Relaxed crystal structures

Ba2NiPtO6 (P-3), relaxed in r2SCAN+U:
{"group": "P-3", "cell": {"a": 9.807, "c": 5.182}, "sites": [["Ba", "6g", 0.0018, 0.3326, 0.2362], ["Ni", "1a", 0, 0, 0], ["Ni", "2d", "1/3", "2/3", 0.9019], ["Pt", "1b", 0, 0, 0.5], ["Pt", "2d", "1/3", "2/3", 0.4029], ["O", "6g", 0.0011, 0.1498, 0.7698], ["O", "6g", 0.1843, 0.5173, 0.6692], ["O", "6g", 0.1846, 0.666, 0.132]]}
